Relaxed structures: TiNBr on InSe

In the stack, the two sheets are strained by up to about 3% to share a cell.

The stack (Br24In24N24Se24Ti24), relaxed in r2SCAN+rVV10:
120
Lattice="10.4678 0 0 2.7174 15.5297 0 0 0 28.3654" pbc="T T F"
Se 8.223 0.437 6.973
Se 1.471 1.73 6.973
Se 5.186 3.024 6.973
Se 8.903 4.318 6.973
Se 2.15 5.613 6.971
Se 5.866 6.907 6.972
Se 9.582 8.202 6.97
Se 2.829 9.496 6.971
Se 6.545 10.79 6.972
Se 10.26 12.085 6.971
Se 3.509 13.379 6.973
Se 7.224 14.673 6.972
In 3.712 1.285 8.28
In 7.428 2.58 8.279
In 11.144 3.874 8.279
In 4.391 5.168 8.278
In 8.108 6.462 8.277
In 11.822 7.756 8.277
In 5.07 9.05 8.275
In 8.787 10.344 8.278
In 12.501 11.638 8.276
In 5.75 12.932 8.279
In 9.465 14.226 8.279
In 13.182 15.521 8.279
In 3.71 1.285 11.069
In 7.426 2.58 11.066
In 0.677 3.873 11.066
In 4.388 5.166 11.061
In 8.111 6.461 11.058
In 11.818 7.754 11.057
In 5.069 9.052 11.053
In 8.785 10.343 11.06
In 12.494 11.642 11.056
In 5.749 12.934 11.064
In 9.46 14.229 11.065
In 13.18 15.523 11.067
Se 2.824 9.499 12.35
Se 8.218 0.436 12.376
Se 1.47 1.73 12.383
Se 5.185 3.03 12.376
Se 8.906 4.321 12.371
Se 2.15 5.62 12.373
Se 5.869 6.911 12.352
Se 9.582 8.202 12.368
Se 6.543 10.783 12.363
Se 10.252 12.085 12.368
Se 3.503 13.371 12.367
Se 7.22 14.672 12.382
Br 4.46 1.458 15.905
Br 9.697 1.467 15.905
Br 2.299 4.046 15.906
Br 7.523 4.051 15.909
Br 5.36 6.635 15.924
Br 10.602 6.638 15.901
Br 3.21 9.224 15.924
Br 8.432 9.234 15.904
Br 6.27 11.828 15.913
Br 11.518 11.813 15.909
Br 4.113 14.415 15.913
Br 9.345 14.402 15.902
Ti 0.311 0.174 17.895
Ti 5.543 0.174 17.892
Ti 3.379 2.761 17.894
Ti 8.614 2.761 17.894
Ti 1.216 5.351 17.893
Ti 6.449 5.35 17.898
Ti 4.285 7.938 17.904
Ti 9.52 7.937 17.893
Ti 2.122 10.528 17.899
Ti 7.356 10.527 17.895
Ti 5.192 13.114 17.898
Ti 10.425 13.115 17.893
N 1.846 1.465 18.272
N 7.079 1.464 18.27
N 4.914 4.052 18.273
N 10.149 4.053 18.271
N 2.75 6.64 18.273
N 7.986 6.641 18.27
N 5.821 9.23 18.273
N 11.054 9.229 18.271
N 3.657 11.818 18.272
N 8.891 11.817 18.27
N 6.727 14.406 18.272
N 11.96 14.406 18.271
N 4.463 1.464 18.976
N 9.695 1.465 18.977
N 2.298 4.053 18.976
N 7.533 4.052 18.979
N 5.369 6.64 18.983
N 10.601 6.641 18.975
N 3.203 9.23 18.984
N 8.439 9.229 18.976
N 6.274 11.818 18.979
N 11.507 11.819 18.978
N 4.109 14.407 18.979
N 9.344 14.405 18.975
Ti 2.927 0.173 19.354
Ti 8.161 0.173 19.353
Ti 0.763 2.762 19.354
Ti 5.997 2.762 19.355
Ti 3.832 5.349 19.355
Ti 9.067 5.349 19.353
Ti 1.668 7.939 19.355
Ti 6.903 7.938 19.355
Ti 4.738 10.526 19.355
Ti 9.972 10.526 19.353
Ti 2.574 13.116 19.355
Ti 7.809 13.116 19.355
Br 1.845 1.464 21.339
Br 7.079 1.463 21.338
Br 4.915 4.051 21.339
Br 10.149 4.052 21.338
Br 2.75 6.64 21.339
Br 7.985 6.64 21.338
Br 5.821 9.228 21.339
Br 11.055 9.228 21.339
Br 3.656 11.817 21.339
Br 8.89 11.817 21.338
Br 6.727 14.405 21.339
Br 11.96 14.405 21.338
